Relaxed structures: Pm-3m ScAl3(110) on P42/mnm MgH2(110)

3 cells of ScAl3(110) on 4 of MgH2(110), with [1-10] along [001]; the film is strained by +3.6% and +3.2% in the plane and −1.3% along its normal. The learned potential PET-MAD placed the film on the substrate, for up to three pairs of terminations. DFT then relaxed up to 6 Å on each side of the interface, with the rest of the substrate held and the rest of the film rigid, and the same atoms of each slab alone.

The interface (36 Al, 96 H, 48 Mg and 12 Sc atoms), relaxed in r2SCAN+rVV10:
192
Lattice="5.9754 0 0 0 12.6361 0 0 0 43.2" pbc="T T F"
H 0.012 6.309 6.889
H 2.999 6.309 6.889
H 0.012 12.627 6.889
H 2.999 12.627 6.889
Mg 1.504 6.31 7.985
Mg 4.491 6.31 7.985
Mg 1.504 12.628 7.985
Mg 4.491 12.628 7.985
H 1.497 1.965 8.12
H 4.485 1.965 8.12
H 1.497 4.335 8.099
H 4.485 4.335 8.099
H 1.497 8.283 8.12
H 4.485 8.283 8.12
H 1.497 10.653 8.099
H 4.485 10.653 8.099
Mg 0.005 3.152 8.347
Mg 2.992 3.152 8.347
Mg 0.005 9.47 8.347
Mg 2.992 9.47 8.347
H 0.001 6.309 9.402
H 2.989 6.309 9.402
H 0.001 12.627 9.402
H 2.989 12.627 9.402
H 0.001 3.158 10.189
H 2.989 3.158 10.189
H 0.001 9.476 10.189
H 2.989 9.476 10.189
Mg 0.002 6.312 11.318
Mg 2.99 6.312 11.318
Mg 0.002 12.63 11.318
Mg 2.99 12.63 11.318
H 1.495 1.239 11.386
H 4.482 1.239 11.386
Mg 1.494 3.153 11.424
Mg 4.481 3.153 11.424
H 1.495 5.068 11.392
H 4.482 5.068 11.392
H 1.495 7.557 11.386
H 4.482 7.557 11.386
Mg 1.494 9.471 11.424
Mg 4.481 9.471 11.424
H 1.495 11.386 11.392
H 4.482 11.386 11.392
H 0 3.159 12.601
H 2.988 3.159 12.601
H 0 9.477 12.601
H 2.988 9.477 12.601
H 0 0 13.294
H 2.988 0 13.294
H 0 6.318 13.294
H 2.988 6.318 13.294
Mg 1.494 0 14.527
Mg 4.481 0 14.527
H 1.494 1.926 14.527
H 4.481 1.926 14.527
Mg 0 3.159 14.527
Mg 2.988 3.159 14.527
H 1.494 4.392 14.527
H 4.481 4.392 14.527
Mg 1.494 6.318 14.527
Mg 4.481 6.318 14.527
H 1.494 8.244 14.527
H 4.481 8.244 14.527
Mg 0 9.477 14.527
Mg 2.988 9.477 14.527
H 1.494 10.71 14.527
H 4.481 10.71 14.527
H 0 0 15.76
H 2.988 0 15.76
H 0 6.318 15.76
H 2.988 6.318 15.76
H 0 3.159 16.453
H 2.988 3.159 16.453
H 0 9.477 16.453
H 2.988 9.477 16.453
Mg 0 0 17.686
Mg 2.988 0 17.686
H 1.494 1.233 17.686
H 4.481 1.233 17.686
Mg 1.494 3.159 17.686
Mg 4.481 3.159 17.686
H 1.494 5.085 17.686
H 4.481 5.085 17.686
Mg 0 6.318 17.686
Mg 2.988 6.318 17.686
H 1.494 7.551 17.686
H 4.481 7.551 17.686
Mg 1.494 9.477 17.686
Mg 4.481 9.477 17.686
H 1.494 11.403 17.686
H 4.481 11.403 17.686
H 0 3.159 18.919
H 2.988 3.159 18.919
H 0 9.477 18.919
H 2.988 9.477 18.919
H 0 0 19.612
H 2.988 0 19.612
H 0 6.318 19.612
H 2.988 6.318 19.612
H 1.501 1.934 20.838
Mg 0.006 3.151 20.803
Mg 2.995 3.15 20.81
H 1.506 4.389 20.826
H 4.485 4.397 20.833
Mg 1.495 6.318 20.798
H 1.506 8.247 20.827
H 4.485 8.238 20.833
Mg 0.006 9.484 20.802
Mg 2.996 9.485 20.809
H 1.501 10.701 20.839
Mg 1.469 0 20.877
H 4.481 1.92 20.875
Mg 4.479 6.318 20.887
H 4.481 10.716 20.875
Mg 4.461 0 21.017
H 0.073 6.317 22.071
H 2.907 6.317 22.083
H 0.045 12.632 22.225
H 2.854 12.633 22.202
H 0.064 3.183 22.687
H 3.021 3.182 22.741
H 0.063 9.455 22.686
H 3.023 9.455 22.74
H 4.465 4.997 23.662
H 4.465 7.638 23.663
H 4.372 1.196 23.779
Mg 1.553 3.338 23.823
Mg 1.553 9.297 23.819
H 4.372 11.439 23.78
Mg 4.583 3.101 23.957
Mg 3.076 6.317 23.997
Mg 5.832 6.318 23.969
Mg 4.584 9.533 23.957
Mg 2.893 -0.001 24.247
H 1.485 5.202 24.402
H 1.486 7.432 24.397
Mg 5.791 12.635 24.352
H 1.375 1.27 24.471
H 1.375 11.362 24.471
H 0.207 3.151 25.089
H 0.208 9.479 25.087
H 3.007 2.775 25.343
H 3.008 9.857 25.341
Sc 1.233 2.149 26.443
Sc 1.232 10.479 26.443
Sc 1.362 6.312 26.477
Al 4.354 6.313 26.554
Al 4.238 2.008 26.656
Al 4.237 10.617 26.657
Al 2.732 12.631 27.841
Al 5.721 4.242 27.912
Al 5.721 8.384 27.912
Al 5.782 12.631 27.897
Al 2.76 4.231 27.954
Al 2.759 8.396 27.954
Al 1.221 2.095 29.371
Sc 4.215 2.088 29.394
Al 1.258 6.313 29.388
Sc 4.239 6.313 29.427
Al 1.221 10.53 29.371
Sc 4.215 10.539 29.395
Al 2.721 4.21 30.78
Al 5.751 4.207 30.766
Al 2.721 8.415 30.78
Al 5.751 8.419 30.766
Al 2.688 12.631 30.757
Al 5.75 12.631 30.771
Al 4.234 2.103 32.239
Al 4.234 6.315 32.239
Al 4.234 10.527 32.239
Sc 1.244 2.1 32.26
Sc 1.244 6.312 32.26
Sc 1.244 10.524 32.26
Al 2.74 4.207 33.67
Al 5.723 4.207 33.669
Al 2.74 8.42 33.67
Al 5.723 8.42 33.669
Al 2.74 12.632 33.67
Al 5.723 12.632 33.669
Sc 4.231 2.102 35.082
Sc 4.231 6.314 35.082
Sc 4.231 10.526 35.082
Al 1.244 2.106 35.315
Al 1.244 6.318 35.315
Al 1.244 10.53 35.315
Al 2.652 4.211 36.42
Al 5.814 4.21 36.419
Al 2.652 8.423 36.42
Al 5.814 8.423 36.419
Al 2.652 12.635 36.42
Al 5.814 12.635 36.419

The strained slab of Pm-3m ScAl3(110) alone (36 Al and 12 Sc atoms), relaxed in r2SCAN+rVV10:
48
Lattice="5.9754 0 0 0 12.6361 0 0 0 23.04" pbc="T T F"
Sc 1.185 2.096 6.577
Al 4.173 2.096 6.566
Sc 1.185 6.308 6.577
Al 4.173 6.309 6.566
Sc 1.185 10.52 6.577
Al 4.173 10.521 6.566
Al 2.694 4.202 7.915
Al 5.651 4.202 7.914
Al 2.694 8.414 7.915
Al 5.651 8.414 7.914
Al 2.694 12.626 7.915
Al 5.651 12.626 7.914
Al 1.186 2.096 9.421
Sc 4.173 2.095 9.449
Al 1.186 6.308 9.421
Sc 4.173 6.307 9.449
Al 1.186 10.52 9.421
Sc 4.173 10.52 9.449
Al 2.653 4.201 10.802
Al 5.694 4.201 10.801
Al 2.653 8.413 10.802
Al 5.694 8.413 10.801
Al 2.653 12.625 10.802
Al 5.694 12.625 10.801
Sc 1.185 2.094 12.297
Al 4.175 2.097 12.275
Sc 1.185 6.306 12.297
Al 4.175 6.309 12.275
Sc 1.185 10.518 12.297
Al 4.175 10.521 12.275
Al 2.682 4.201 13.706
Al 5.665 4.201 13.705
Al 2.682 8.413 13.706
Al 5.665 8.413 13.705
Al 2.682 12.625 13.706
Al 5.665 12.625 13.705
Sc 4.172 2.095 15.118
Sc 4.172 6.307 15.118
Sc 4.172 10.52 15.118
Al 1.186 2.099 15.351
Al 1.186 6.311 15.351
Al 1.186 10.523 15.351
Al 2.593 4.204 16.456
Al 5.755 4.204 16.455
Al 2.593 8.416 16.456
Al 5.755 8.416 16.455
Al 2.593 12.628 16.456
Al 5.755 12.628 16.455

The interface (36 Al, 96 H, 48 Mg and 12 Sc atoms), relaxed in r2SCAN+rVV10:
192
Lattice="5.9754 0 0 0 12.6361 0 0 0 43.2" pbc="T T F"
H 0.012 6.309 6.685
H 2.999 6.309 6.685
H 0.012 12.627 6.685
H 2.999 12.627 6.685
Mg 1.504 6.31 7.781
Mg 4.491 6.31 7.781
Mg 1.504 12.628 7.781
Mg 4.491 12.628 7.781
H 1.497 1.965 7.916
H 4.485 1.965 7.916
H 1.497 4.335 7.895
H 4.485 4.335 7.895
H 1.497 8.283 7.916
H 4.485 8.283 7.916
H 1.497 10.653 7.895
H 4.485 10.653 7.895
Mg 0.005 3.152 8.143
Mg 2.992 3.152 8.143
Mg 0.005 9.47 8.143
Mg 2.992 9.47 8.143
H 0.001 6.309 9.199
H 2.989 6.309 9.199
H 0.001 12.627 9.199
H 2.989 12.627 9.199
H 0.001 3.158 9.985
H 2.989 3.158 9.985
H 0.001 9.476 9.985
H 2.989 9.476 9.985
Mg 0.002 6.312 11.114
Mg 2.99 6.312 11.114
Mg 0.002 12.63 11.114
Mg 2.99 12.63 11.114
H 1.495 1.239 11.182
H 4.482 1.239 11.182
Mg 1.494 3.153 11.221
Mg 4.481 3.153 11.221
H 1.495 5.068 11.188
H 4.482 5.068 11.188
H 1.495 7.557 11.182
H 4.482 7.557 11.182
Mg 1.494 9.471 11.221
Mg 4.481 9.471 11.221
H 1.495 11.386 11.188
H 4.482 11.386 11.188
H 0 3.159 12.398
H 2.988 3.159 12.398
H 0 9.477 12.398
H 2.988 9.477 12.398
H 0 0 13.09
H 2.988 0 13.09
H 0 6.318 13.09
H 2.988 6.318 13.09
Mg 1.494 0 14.323
Mg 4.481 0 14.323
H 1.494 1.926 14.323
H 4.481 1.926 14.323
Mg 0 3.159 14.323
Mg 2.988 3.159 14.323
H 1.494 4.392 14.323
H 4.481 4.392 14.323
Mg 1.494 6.318 14.323
Mg 4.481 6.318 14.323
H 1.494 8.244 14.323
H 4.481 8.244 14.323
Mg 0 9.477 14.323
Mg 2.988 9.477 14.323
H 1.494 10.71 14.323
H 4.481 10.71 14.323
H 0 0 15.557
H 2.988 0 15.557
H 0 6.318 15.557
H 2.988 6.318 15.557
H 0 3.159 16.249
H 2.988 3.159 16.249
H 0 9.477 16.249
H 2.988 9.477 16.249
Mg 0 0 17.482
Mg 2.988 0 17.482
H 1.494 1.233 17.482
H 4.481 1.233 17.482
Mg 1.494 3.159 17.482
Mg 4.481 3.159 17.482
H 1.494 5.085 17.482
H 4.481 5.085 17.482
Mg 0 6.318 17.482
Mg 2.988 6.318 17.482
H 1.494 7.551 17.482
H 4.481 7.551 17.482
Mg 1.494 9.477 17.482
Mg 4.481 9.477 17.482
H 1.494 11.403 17.482
H 4.481 11.403 17.482
H 0 3.159 18.716
H 2.988 3.159 18.716
H 0 9.477 18.716
H 2.988 9.477 18.716
H 0 0 19.408
H 2.988 0 19.408
H 0 6.318 19.408
H 2.988 6.318 19.408
H 1.494 1.927 20.638
Mg 0.004 3.159 20.632
Mg 2.985 3.159 20.632
H 1.494 4.395 20.632
H 4.482 4.392 20.646
Mg 1.494 6.318 20.649
H 1.494 8.241 20.634
H 4.482 8.245 20.648
Mg 0.004 9.478 20.632
Mg 2.985 9.478 20.632
H 1.494 10.71 20.637
Mg 1.494 0 20.654
Mg 4.482 0 20.668
H 4.482 1.928 20.655
Mg 4.482 6.318 20.651
H 4.482 10.708 20.654
H 0.012 0.001 21.895
H 2.977 0.001 21.895
H 0.001 6.319 21.884
H 2.988 6.319 21.884
H 0.02 3.174 22.563
H 2.969 3.174 22.563
H 0.02 9.463 22.563
H 2.969 9.464 22.563
Mg 4.482 3.192 23.736
Mg 4.482 9.447 23.736
Mg 2.997 0.001 23.844
Mg 5.967 0.001 23.844
H 4.482 1.278 23.759
Mg 1.495 3.186 23.811
H 1.495 5.113 23.774
H 4.482 5.122 23.772
Mg 0.005 6.32 23.816
Mg 2.984 6.32 23.817
H 1.495 7.526 23.771
H 4.482 7.517 23.769
Mg 1.495 9.453 23.811
H 4.482 11.361 23.759
H 1.495 1.267 23.851
H 1.495 11.372 23.852
H 3.03 3.498 24.997
H 5.935 3.498 24.997
H 3.03 9.14 24.997
H 5.935 9.14 24.997
Al 2.993 4.069 26.669
Al 5.973 4.069 26.669
Al 2.993 8.569 26.668
Al 5.973 8.569 26.668
Al 3.084 0.001 26.752
Al 5.883 0.001 26.752
Al 4.483 6.319 27.52
Al 4.483 2.105 27.934
Sc 1.495 6.319 27.945
Al 4.483 10.533 27.934
Sc 1.496 2.064 28.165
Sc 1.496 10.574 28.165
Al 3.031 0.001 29.507
Al 5.936 0.001 29.507
Al 0.024 4.207 29.486
Al 2.968 4.207 29.486
Al 0.023 8.431 29.486
Al 2.968 8.431 29.485
Sc 4.484 6.319 30.828
Al 1.496 2.106 30.949
Sc 4.484 2.134 30.915
Al 1.496 6.319 30.873
Al 1.496 10.532 30.949
Sc 4.484 10.504 30.915
Al 2.996 0 32.382
Al 5.971 0.001 32.383
Al 2.996 4.212 32.382
Al 5.971 4.213 32.383
Al 2.996 8.424 32.382
Al 5.971 8.425 32.383
Sc 1.492 2.107 33.748
Sc 1.492 6.319 33.748
Sc 1.492 10.531 33.748
Al 4.483 2.111 33.8
Al 4.483 6.323 33.8
Al 4.483 10.535 33.8
Al 0.024 0.003 35.297
Al 2.968 0.004 35.295
Al 0.024 4.215 35.297
Al 2.968 4.216 35.295
Al 0.024 8.427 35.297
Al 2.968 8.428 35.295
Al 1.497 2.111 36.632
Sc 4.481 2.11 36.637
Al 1.497 6.323 36.632
Sc 4.481 6.322 36.637
Al 1.497 10.535 36.632
Sc 4.481 10.534 36.637

The strained slab of Pm-3m ScAl3(110) alone (36 Al and 12 Sc atoms), relaxed in r2SCAN+rVV10:
48
Lattice="5.9754 0 0 0 12.6361 0 0 0 23.04" pbc="T T F"
Al 3.055 0.002 6.575
Al 5.919 0.001 6.575
Al 3.054 4.213 6.574
Al 5.918 4.213 6.576
Al 3.055 8.425 6.575
Al 5.918 8.425 6.576
Al 4.487 2.107 7.657
Al 4.487 6.319 7.657
Al 4.487 10.531 7.656
Sc 1.499 2.107 7.894
Sc 1.499 6.319 7.894
Sc 1.499 10.531 7.894
Al 0 0.001 9.315
Al 2.999 0.001 9.315
Al 2.999 4.213 9.315
Al 5.975 4.213 9.315
Al 0 8.425 9.315
Al 2.999 8.425 9.315
Al 1.499 2.106 10.739
Sc 4.487 2.107 10.731
Al 1.499 6.318 10.739
Sc 4.487 6.319 10.731
Al 1.499 10.53 10.739
Sc 4.487 10.531 10.73
Al 0 0 12.205
Al 3 -0.001 12.204
Al 0 4.212 12.205
Al 3 4.211 12.204
Al 0 8.424 12.205
Al 3 8.423 12.204
Sc 1.496 2.106 13.57
Al 4.487 2.11 13.622
Sc 1.496 6.318 13.57
Al 4.487 6.322 13.622
Sc 1.496 10.53 13.57
Al 4.487 10.534 13.622
Al 0.028 0.002 15.119
Al 2.972 0.003 15.117
Al 0.028 4.214 15.119
Al 2.972 4.214 15.117
Al 0.028 8.426 15.119
Al 2.972 8.427 15.117
Al 1.501 2.109 16.454
Sc 4.485 2.108 16.459
Al 1.501 6.321 16.454
Sc 4.485 6.32 16.459
Al 1.501 10.533 16.454
Sc 4.485 10.532 16.459
